Relaxed point defects in PdS2 (Pbca)

Each is one defect in a periodic cell, named by the atoms that it adds and removes. Nearby atoms may have rearranged, and its site needn't be the most stable one. Unless it was free, the lattice is the bulk crystal's, which may come from another functional.

One S vacancy (Pd24S47), relaxed in r2SCAN:
71
Lattice="5.4798 5.5684 7.8884 10.9596 -5.5684 -7.8884 10.9596 -11.1368 -31.5534" pbc="T T T"
Pd 21.878 -13.949 -35.338
S 19.73 -14.521 -34.783
S 13.116 -11.768 -32.153
S 18.583 -11.761 -32.173
S 24.077 -11.763 -32.196
Pd 16.42 -11.154 -31.528
S 16.978 -10.515 -28.224
S 22.564 -10.492 -28.209
Pd 19.172 -11.127 -27.621
Pd 16.407 -8.365 -27.574
S 19.761 -8.961 -27.001
S 14.211 -8.99 -26.928
S 11.523 -8.984 -24.348
S 17.003 -8.992 -24.284
S 22.47 -8.982 -24.286
Pd 13.687 -8.371 -23.703
Pd 24.647 -8.369 -23.694
Pd 16.422 -5.588 -23.674
Pd 19.164 -8.372 -23.647
S 10.378 -7.761 -23.089
S 15.845 -7.756 -23.053
S 21.332 -7.758 -23.026
S 18.601 -7.718 -20.383
S 13.193 -7.685 -20.344
Pd 16.488 -8.312 -19.75
Pd 13.823 -5.489 -19.777
Pd 10.993 -8.311 -19.736
Pd 19.051 -5.623 -19.577
S 16.216 -5.926 -19.37
S 14.333 -8.879 -19.083
S 10.403 -6.155 -19.126
S 21.265 -6.187 -19.146
S 7.632 -6.208 -16.381
S 13.103 -6.202 -16.433
S 18.599 -6.204 -16.441
Pd 16.421 -5.587 -15.858
Pd 10.946 -5.586 -15.777
S 14.268 -4.974 -15.205
S 19.729 -4.971 -15.178
S 8.782 -4.974 -15.142
S 6.026 -4.957 -12.457
S 13.119 -2.158 -12.462
S 11.529 -4.958 -12.442
S 17.055 -4.915 -12.43
Pd 10.939 -2.783 -11.854
Pd 13.699 -5.555 -11.832
S 8.778 -3.427 -11.289
S 14.297 -3.38 -11.239
S 6.045 -3.418 -8.539
S 11.525 -3.418 -8.492
S 16.99 -3.42 -8.5
Pd 8.207 -2.802 -7.907
Pd 13.687 -2.804 -7.861
Pd 19.167 -2.8 -7.914
Pd 10.946 -0.022 -7.875
S 4.896 -2.175 -7.309
S 10.366 -2.191 -7.253
S 15.857 -2.183 -7.252
S 13.05 -2.251 -4.517
S 7.669 -2.127 -4.494
Pd 13.672 -0.032 -4.001
Pd 5.495 -2.759 -3.946
Pd 8.244 0.043 -3.869
S 4.911 -0.588 -3.335
S 10.407 -0.619 -3.287
S 15.833 -0.621 -3.329
Pd 10.949 -0.015 -0.022
S 8.787 0.606 0.611
S 14.259 0.599 0.614
S 3.292 0.596 0.661
S 7.617 3.406 3.346
